Relaxed surfaces of AlGaN2 (Pna21)

Miller indices refer to the conventional cell with roughly a = 5.5 Å, b = 6.3 Å, c = 5.1 Å. A slab's termination, or an adsorbate's site, needn't be the most stable one. Unless it was free, the lattice is the bulk crystal's, which may come from another functional.

A (100) slab (8 Al, 8 Ga and 16 N atoms), relaxed in r2SCAN:
32
Lattice="5.0917 0 0 0 6.2825 0 0 0 23.0683" pbc="T T F"
N 4.483 0.816 7.023
N 4.416 3.892 7.056
Ga 2.69 0.791 7.253
Al 2.671 3.923 7.27
Al 5.062 2.363 7.814
Ga 5.057 5.488 7.812
N 1.862 2.386 7.859
N 1.924 5.468 7.924
N 4.505 2.323 9.692
Ga 2.558 2.356 9.764
Al 2.549 5.499 9.766
N 4.43 5.53 9.751
N 1.882 0.752 10.599
Al 5.078 0.783 10.598
Ga 5.076 3.929 10.609
N 1.95 3.961 10.655
N 4.495 0.819 12.413
Ga 2.53 0.787 12.459
Al 2.532 3.924 12.47
N 4.428 3.893 12.47
Al 0.003 2.357 13.302
N 1.884 2.388 13.317
Ga 0.012 5.497 13.304
N 1.959 5.464 13.376
N 4.47 2.327 15.144
N 4.408 5.528 15.21
Ga 2.511 2.346 15.256
Al 2.516 5.505 15.254
Al 0.125 0.782 15.798
Ga 0.144 3.932 15.815
N 1.871 0.751 16.012
N 1.938 3.957 16.045

A (110) slab (12 Al, 12 Ga and 24 N atoms), relaxed in r2SCAN with the first 16 atoms held:
48
Lattice="5.0917 0 0 0 8.3134 0 0 0 25.595" pbc="T T F"
Ga 0.004 3.275 11.084
N 1.964 3.261 11.123
Al 2.548 1.493 11.427
N 4.441 1.48 11.466
Al 0.002 6.235 12.103
N 1.895 6.195 12.109
N 4.441 4.502 12.449
Al 2.548 4.461 12.456
Al 0.002 0.891 13.132
N 1.895 0.903 13.093
N 4.509 7.436 13.436
Ga 2.55 7.422 13.474
Ga 0.004 3.869 14.172
N 1.964 3.909 14.163
N 4.509 2.04 14.51
Ga 2.55 2.08 14.502
N 1.922 7.994 7.015
Ga 0.113 7.863 7.195
N 4.407 6.208 7.365
Al 2.644 6.432 7.499
N 1.871 2.637 8.008
Al 2.517 0.944 8.238
Al 0.117 2.59 8.22
N 4.416 0.938 8.283
N 1.884 5.631 8.981
Al 5.085 5.61 8.977
Ga 2.529 3.827 9.308
N 4.484 3.862 9.32
N 1.972 0.346 10.035
Ga 0.014 0.283 10.078
Ga 2.546 6.834 10.395
N 4.512 6.773 10.392
Ga 0 6.835 15.191
N 1.965 6.844 15.239
Al 2.553 5.079 15.524
N 4.449 5.047 15.592
N 1.875 1.458 16.232
Al 5.078 1.512 16.262
Al 2.542 8.056 16.606
N 4.428 8.087 16.564
N 1.876 4.469 17.249
Al 5.072 4.416 17.34
Ga 2.679 2.754 17.357
N 4.484 2.693 17.524
Ga 0.11 7.253 18.112
N 1.923 7.479 18.255
Ga 2.673 5.8 18.407
N 4.477 5.63 18.619

A (010) slab (8 Al, 8 Ga and 16 N atoms), relaxed in r2SCAN:
32
Lattice="5.0917 0 0 0 5.4445 0 0 0 25.0042" pbc="T T F"
N 1.919 3.194 6.978
N 4.406 5.017 7.043
Ga 0.106 3.354 7.201
Al 2.644 4.823 7.202
N 1.88 0.427 8.525
Al 5.077 0.461 8.523
Ga 2.537 2.246 8.525
N 4.49 2.243 8.605
N 4.507 4.976 10.104
N 1.889 3.141 10.177
Al 5.086 3.175 10.159
Ga 2.544 4.978 10.16
Ga 5.087 0.464 11.709
Al 2.54 2.275 11.712
N 4.432 2.299 11.686
N 1.956 0.481 11.751
N 1.956 3.203 13.253
Ga 5.087 3.186 13.295
Al 2.54 4.997 13.292
N 4.432 5.021 13.318
N 1.889 0.419 14.827
Al 5.086 0.453 14.845
Ga 2.544 2.255 14.844
N 4.507 2.253 14.9
N 4.49 4.965 16.399
N 1.88 3.15 16.479
Al 5.077 3.184 16.481
Ga 2.537 4.968 16.48
Ga 0.106 0.632 17.803
Al 2.644 2.101 17.802
N 1.919 0.472 18.026
N 4.406 2.295 17.961

A (120) slab (16 Al, 16 Ga and 32 N atoms), relaxed in r2SCAN:
64
Lattice="5.0917 0 0 0 12.5714 0 0 0 23.0967" pbc="T T F"
N 1.942 1.615 7.046
N 1.871 10.997 7.001
N 1.938 4.723 7.108
N 1.867 7.816 7.065
Ga 0.149 1.578 7.282
Ga 0.142 4.729 7.287
Al 0.121 7.858 7.278
Al 0.128 10.994 7.272
Al 2.52 3.156 7.847
Al 2.513 6.299 7.84
Ga 2.507 9.419 7.806
Ga 2.516 12.562 7.815
N 4.407 6.327 7.888
N 4.466 9.429 7.858
N 4.471 12.537 7.929
N 4.411 3.15 7.955
N 1.889 3.139 9.693
N 1.961 6.331 9.72
Al 0 0 9.774
Al 0.003 3.139 9.776
Ga 0.014 6.295 9.789
Ga 0.011 9.443 9.787
N 1.953 9.439 9.779
N 1.881 12.533 9.752
Ga 2.528 1.563 10.614
N 4.493 1.57 10.598
Ga 2.533 4.712 10.613
Al 2.533 7.871 10.62
Al 2.528 11.01 10.621
N 4.425 11.044 10.626
N 4.497 4.679 10.659
N 4.43 7.869 10.685
N 1.884 7.855 12.411
N 1.952 11.044 12.438
N 1.947 1.583 12.499
Ga 5.074 1.589 12.483
N 1.879 4.68 12.471
Al 5.074 4.714 12.476
Al 5.079 7.852 12.476
Ga 5.079 11.012 12.484
Al 2.549 0.014 13.321
Al 2.545 3.152 13.323
N 4.427 3.191 13.344
Ga 2.557 6.28 13.31
N 4.499 6.285 13.318
Ga 2.56 9.429 13.307
N 4.435 0.013 13.404
N 4.506 9.393 13.377
N 1.865 0.002 15.141
N 1.926 3.186 15.168
N 1.92 6.294 15.239
N 1.861 9.397 15.208
Ga 5.061 3.161 15.282
Ga 5.052 6.305 15.29
Al 5.059 9.425 15.257
Al 5.066 12.567 15.25
Ga 2.695 1.574 15.815
Al 2.674 4.73 15.825
Al 2.667 7.865 15.819
Ga 2.688 10.995 15.81
N 4.412 7.907 16.032
N 4.484 11.001 15.989
N 4.488 1.538 16.051
N 4.417 4.727 16.096

A (210) slab (20 Al, 20 Ga and 40 N atoms), relaxed in r2SCAN with the first 31 atoms held:
80
Lattice="5.0917 0 0 0 13.6939 0 0 0 26.0017" pbc="T T F"
Ga 2.55 4.865 10.705
Al 0.002 6.668 10.914
N 1.895 6.692 10.88
Al 2.548 10.277 11.342
N 4.441 10.318 11.348
N 1.895 12.035 11.532
Al 0.002 12.075 11.538
Al 2.548 1.99 11.966
N 4.441 1.967 11.999
Ga 0.004 3.793 12.175
N 1.964 3.768 12.207
Ga 2.55 7.391 12.577
N 4.509 7.35 12.574
Ga 0.004 9.197 12.8
N 1.964 9.238 12.804
Ga 2.55 12.795 13.203
N 4.509 12.82 13.171
Al 0.002 0.904 13.412
N 1.895 0.927 13.378
Al 2.548 4.512 13.84
N 4.441 4.553 13.846
Al 0.002 6.311 14.036
N 1.895 6.27 14.03
Al 2.548 9.919 14.464
N 4.441 9.896 14.497
Ga 0.004 11.723 14.673
N 1.964 11.697 14.705
Ga 2.55 1.626 15.075
N 4.509 1.586 15.072
Ga 0.004 3.432 15.298
N 1.964 3.473 15.302
N 4.411 13.496 6.993
N 1.919 1.6 7.229
Al 2.654 13.666 7.177
Ga 0.101 1.428 7.365
N 4.47 5.201 7.592
Ga 2.657 5.375 7.789
N 1.926 7.078 7.823
Ga 0.112 6.856 7.974
N 4.487 10.644 8.206
N 1.877 12.429 8.328
Al 5.072 12.377 8.314
Ga 2.684 10.717 8.421
Al 2.536 2.37 8.79
N 4.426 2.395 8.838
N 1.88 4.111 9.013
Al 5.083 4.14 8.989
Al 2.54 7.769 9.432
N 4.429 7.743 9.495
Ga 5.083 9.569 9.633
N 1.943 9.534 9.705
N 4.52 13.111 10.058
Ga 2.56 13.176 10.098
Ga 0 1.26 10.31
N 1.965 1.321 10.299
N 4.513 4.882 10.667
Ga 2.545 7.043 15.688
N 4.508 7.042 15.674
Al 0.006 8.814 15.892
N 1.897 8.86 15.888
Al 2.535 12.428 16.38
N 4.421 12.478 16.351
N 1.879 0.492 16.534
Al 5.08 0.532 16.575
N 4.428 4.131 17.014
Al 2.534 4.155 17.01
N 1.949 5.923 17.207
Ga 5.086 5.935 17.224
N 4.485 9.529 17.609
Ga 0.136 11.276 17.572
Ga 2.521 9.608 17.686
N 1.939 11.399 17.771
Ga 2.645 1.449 18.016
N 4.464 1.281 18.15
Al 0.098 2.919 18.188
N 1.862 3.087 18.368
Al 2.644 6.868 18.641
N 4.406 6.708 18.833
Al 0.108 8.309 18.822
N 1.864 8.426 19.037

A (320) slab (28 Al, 28 Ga and 56 N atoms), relaxed in r2SCAN with the first 64 atoms held:
112
Lattice="5.0917 0 0 0 21.767 0 0 0 24.9422" pbc="T T F"
N 4.509 0.415 10.102
Ga 2.55 0.456 10.101
Ga 0.004 2.275 10.115
N 1.964 2.316 10.114
Ga 2.55 5.895 10.102
N 4.509 5.917 10.067
Al 0.002 7.711 10.103
N 1.895 7.73 10.067
Al 2.548 11.345 10.113
N 4.441 11.386 10.115
N 1.895 13.112 10.101
Al 0.002 13.153 10.102
Al 2.548 16.787 10.113
N 4.441 16.768 10.149
Ga 0.004 18.603 10.114
N 1.964 18.581 10.149
N 4.509 14.08 11.638
N 1.895 15.893 11.638
Al 2.548 3.184 11.684
N 4.441 3.165 11.72
Ga 0.004 4.999 11.685
N 1.964 4.978 11.72
Ga 2.55 8.619 11.672
N 4.509 8.578 11.673
Ga 0.004 10.439 11.687
N 1.964 10.48 11.685
Ga 2.55 14.059 11.673
Al 0.002 15.874 11.674
Al 2.548 19.508 11.685
N 4.441 19.549 11.686
Al 0.002 21.317 11.674
N 1.895 21.276 11.672
Ga 2.55 0.455 13.245
N 4.509 0.477 13.21
Al 0.002 2.271 13.246
N 1.895 2.29 13.21
Al 0.002 7.713 13.245
N 1.895 7.672 13.244
N 4.509 16.742 13.245
Ga 2.55 16.783 13.243
Al 2.548 5.905 13.256
N 4.441 5.946 13.258
Al 2.548 11.347 13.256
N 4.441 11.328 13.292
N 1.964 13.141 13.292
Ga 0.004 13.163 13.257
Ga 0.004 18.602 13.258
N 1.964 18.643 13.257
N 4.509 3.138 14.816
Ga 2.55 3.179 14.815
Ga 0.004 4.999 14.829
N 1.964 5.04 14.828
Ga 2.55 8.619 14.816
N 4.509 8.64 14.781
Al 0.002 10.434 14.817
N 1.895 10.454 14.781
Al 2.548 14.068 14.828
N 4.441 14.109 14.829
N 1.895 15.836 14.815
Al 0.002 15.877 14.817
Al 2.548 19.511 14.827
Ga 0.004 21.326 14.828
N 4.441 19.492 14.863
N 1.964 21.305 14.863
N 4.415 0.437 7.015
N 1.927 2.254 7.03
Al 2.66 0.634 7.175
Ga 0.118 2.087 7.176
N 1.881 21.284 8.441
Al 2.526 3.266 8.467
N 4.425 3.26 8.491
Al 5.076 21.239 8.452
N 1.895 4.973 8.581
N 4.428 8.595 8.61
N 1.941 10.422 8.618
N 4.486 14.026 8.572
N 1.942 15.919 8.582
N 4.505 19.503 8.556
Al 0.138 4.892 8.742
Ga 2.672 14.222 8.733
Ga 0.128 15.716 8.741
Ga 2.699 19.595 8.731
Al 2.662 8.788 8.758
Ga 0.123 10.263 8.754
Ga 0.149 13.072 16.189
Ga 2.692 16.878 16.173
N 1.956 13.212 16.344
N 4.5 16.79 16.297
Al 2.537 0.476 16.442
N 4.424 0.509 16.416
N 1.876 2.229 16.403
Al 5.076 2.264 16.438
Al 2.534 5.915 16.447
N 1.949 7.695 16.447
N 4.491 11.341 16.429
N 1.878 18.582 16.393
N 4.428 5.898 16.451
Ga 5.085 7.716 16.451
Ga 2.524 11.42 16.48
Al 5.072 18.521 16.456
Ga 2.645 3.352 17.762
Al 0.097 4.83 17.758
Al 2.646 8.808 17.756
Al 0.111 10.262 17.771
Ga 2.673 19.675 17.779
Ga 0.109 21.152 17.768
N 4.463 3.201 17.911
N 1.861 5.018 17.922
N 1.921 21.351 17.948
N 4.408 8.673 17.96
N 1.868 10.403 17.962
N 4.477 19.462 17.95

A (110) slab (24 Al, 24 Ga and 48 N atoms), relaxed in r2SCAN:
96
Lattice="5.0917 0 0 0 16.6268 0 0 0 26.6309" pbc="T T F"
N 1.926 0.317 6.966
Ga 0.123 0.144 7.184
N 4.463 15.094 7.341
Ga 2.651 15.325 7.48
N 1.935 3.247 8.073
N 1.915 11.558 8.062
Al 2.521 1.529 8.249
Ga 0.137 3.183 8.246
Ga 0.097 11.432 8.241
N 4.416 1.474 8.344
N 4.403 9.765 8.395
Al 2.638 9.985 8.524
N 1.874 14.489 9.026
Al 5.079 14.504 8.988
N 1.869 6.195 9.061
Al 2.514 4.494 9.284
N 4.41 4.505 9.338
Al 0.116 6.16 9.278
Al 2.527 12.761 9.327
N 4.419 12.793 9.363
N 1.894 0.887 9.991
N 1.878 9.195 10.013
Al 5.078 9.174 10.014
Al 0 0.854 10.062
Ga 2.527 7.393 10.351
N 4.482 7.428 10.376
Ga 2.539 15.731 10.409
N 4.503 15.72 10.36
Ga 0.014 3.853 11.127
N 1.964 3.911 11.074
N 1.958 12.224 11.083
Ga 5.088 12.172 11.113
N 4.501 2.03 11.414
Ga 2.531 2.08 11.39
N 4.505 10.334 11.427
Ga 2.544 10.391 11.427
Ga 5.086 15.147 12.13
Ga 0.007 6.849 12.153
N 1.958 6.834 12.169
N 1.955 15.135 12.17
Al 2.536 5.063 12.446
N 4.434 5.047 12.496
Al 2.541 13.367 12.458
N 4.434 13.352 12.508
N 1.889 1.449 13.136
Al 5.087 1.481 13.136
N 1.885 9.757 13.138
Al 5.086 9.801 13.137
Al 2.54 8.027 13.494
N 4.431 8.071 13.493
Al 2.541 16.347 13.495
N 4.434 16.379 13.495
N 1.888 4.476 14.123
N 1.888 12.781 14.135
Al 5.087 4.461 14.173
Al 5.082 12.765 14.185
Ga 2.54 2.681 14.501
N 4.501 2.693 14.461
Ga 2.553 10.979 14.478
N 4.504 10.994 14.462
Ga 5.09 7.437 15.204
N 1.96 7.494 15.204
Ga 5.077 15.748 15.241
N 1.956 15.798 15.217
N 4.504 5.604 15.548
Ga 2.542 5.656 15.518
Ga 2.56 13.975 15.504
N 4.51 13.917 15.557
Ga 5.085 2.097 16.222
N 1.958 2.108 16.271
N 1.936 10.4 16.255
Ga 5.073 10.435 16.28
Al 2.546 0.347 16.569
N 4.44 0.314 16.64
N 4.424 8.634 16.618
Al 2.532 8.654 16.617
N 1.873 5.035 17.268
Al 5.073 5.067 17.304
N 1.864 13.323 17.293
Al 5.06 13.334 17.347
Al 2.662 11.668 17.352
Al 2.533 3.325 17.643
N 4.42 3.339 17.605
N 4.415 11.633 17.57
Al 0.092 7.843 18.107
N 1.857 8.064 18.236
N 1.87 16.354 18.287
Ga 2.643 6.396 18.39
Ga 2.682 14.645 18.385
Al 5.067 16.299 18.382
N 4.46 6.27 18.569
N 4.481 14.581 18.558
Ga 0.105 2.503 19.151
N 1.917 2.734 19.29
Ga 2.669 1.058 19.447
N 4.472 0.884 19.665

A (210) slab (40 Al, 40 Ga and 80 N atoms), relaxed in r2SCAN:
160
Lattice="5.0917 0 0 0 27.3879 0 0 0 26.6257" pbc="T T F"
N 4.406 0.234 6.934
N 1.856 1.953 7.145
Al 2.65 0.351 7.15
Al 0.093 1.794 7.333
N 4.404 5.586 7.617
N 4.409 19.257 7.62
Al 2.642 5.759 7.809
N 1.915 7.396 7.849
Al 2.652 19.425 7.806
N 1.916 21.056 7.861
Ga 0.097 7.22 7.984
Ga 0.097 20.885 7.998
N 4.465 10.98 8.238
N 4.481 24.643 8.229
Ga 5.063 26.435 8.28
Ga 2.652 11.156 8.441
Ga 2.677 24.768 8.434
N 1.935 26.515 8.361
N 1.921 12.858 8.479
Ga 0.108 12.631 8.633
Ga 2.535 2.736 8.75
N 4.491 2.743 8.765
N 4.482 16.4 8.862
Al 5.068 18.134 8.94
N 1.879 4.541 8.976
Al 5.077 4.513 8.968
N 1.873 18.188 8.956
Ga 2.678 16.476 9.083
Al 2.527 8.152 9.423
Al 2.536 21.823 9.422
N 4.419 8.171 9.468
N 4.425 21.853 9.472
Al 5.077 9.917 9.632
Al 5.081 23.609 9.617
N 1.875 9.892 9.665
N 1.875 23.567 9.658
Al 2.535 13.542 10.09
Al 2.543 27.237 10.073
N 4.434 27.193 10.072
N 4.423 13.507 10.159
N 1.954 1.621 10.295
Ga 5.083 1.622 10.282
Ga 5.08 15.329 10.293
N 1.939 15.302 10.375
Ga 2.544 5.243 10.702
N 4.506 5.188 10.675
Ga 2.554 18.94 10.722
N 4.513 18.874 10.679
Ga 5.088 7.036 10.937
N 1.958 7.095 10.925
Ga 5.087 20.717 10.938
N 1.96 20.778 10.927
N 4.505 10.652 11.314
N 4.505 24.334 11.295
Ga 2.542 10.642 11.365
Ga 2.55 24.321 11.353
N 1.889 12.473 11.538
N 1.887 26.15 11.46
Al 5.079 26.126 11.48
Al 5.085 12.433 11.583
Al 2.539 2.356 11.928
N 4.431 2.396 11.942
Al 2.545 16.035 12.024
N 4.434 16.07 12.013
N 1.887 4.113 12.135
Al 5.086 4.15 12.134
N 1.89 17.801 12.15
Al 5.083 17.832 12.146
N 4.433 7.732 12.628
Al 2.54 7.761 12.587
N 4.436 21.425 12.627
Al 2.544 21.451 12.589
Ga 5.087 9.559 12.81
N 1.958 23.225 12.839
Ga 5.089 23.252 12.794
N 1.956 9.535 12.85
N 4.499 13.111 13.237
Ga 2.539 13.157 13.236
N 4.499 26.809 13.15
Ga 2.54 26.853 13.166
N 1.953 1.312 13.388
Ga 5.085 1.266 13.389
N 1.953 15.002 13.475
Ga 5.085 14.958 13.46
Ga 2.541 4.864 13.815
N 4.501 4.888 13.775
Ga 2.543 18.559 13.832
N 4.504 18.586 13.787
N 1.887 6.691 13.998
Al 5.086 6.663 14.039
N 1.89 20.386 13.999
Al 5.09 20.36 14.037
Al 2.54 10.273 14.491
N 4.433 10.31 14.49
Al 2.537 23.979 14.48
N 4.436 24.01 14.476
N 1.888 25.741 14.612
Al 0 25.776 14.601
N 1.885 12.028 14.684
Al 5.085 12.067 14.698
Al 2.539 1.991 15.043
N 4.435 1.95 15.087
Al 2.534 15.685 15.145
N 4.432 15.661 15.165
N 1.959 3.771 15.312
Ga 5.088 3.781 15.261
Ga 0.004 17.49 15.273
N 1.959 17.477 15.331
N 4.504 7.328 15.7
Ga 2.543 7.387 15.689
N 4.506 21.033 15.699
Ga 2.541 21.094 15.688
Ga 5.09 9.18 15.924
Ga 0.008 22.871 15.903
N 1.967 22.937 15.947
N 1.96 9.235 15.951
Ga 2.537 12.801 16.344
N 4.5 12.802 16.331
Ga 2.534 26.482 16.333
N 4.485 26.509 16.25
N 1.877 0.916 16.467
Al 5.081 0.881 16.535
N 1.888 14.618 16.553
Al 5.089 14.574 16.553
Al 2.531 4.506 16.993
N 4.421 4.532 16.961
Al 2.535 18.202 17.009
N 4.421 18.244 16.967
N 1.873 6.252 17.158
Al 5.073 6.271 17.203
N 1.879 19.958 17.154
Al 5.081 19.988 17.204
Ga 0.132 25.335 17.542
N 4.425 9.883 17.65
Al 2.531 9.911 17.658
N 4.419 23.623 17.669
Al 2.522 23.677 17.686
N 1.936 25.411 17.764
N 1.945 11.68 17.86
Ga 5.08 11.687 17.876
Ga 2.654 1.792 17.992
N 4.467 1.565 18.147
Ga 0.106 3.267 18.185
Ga 0.131 17.043 18.192
N 4.481 15.296 18.265
Ga 2.518 15.376 18.346
N 1.919 3.444 18.388
N 1.935 17.168 18.397
Ga 2.643 7.203 18.642
Ga 2.643 20.926 18.628
N 4.461 7.027 18.776
Al 0.096 8.664 18.817
N 4.462 20.755 18.765
Al 0.106 22.386 18.82
N 1.858 8.837 19.009
N 1.863 22.554 19.006
Al 2.639 12.63 19.292
N 4.402 12.47 19.481
Al 0.104 14.072 19.475
N 1.86 14.189 19.692
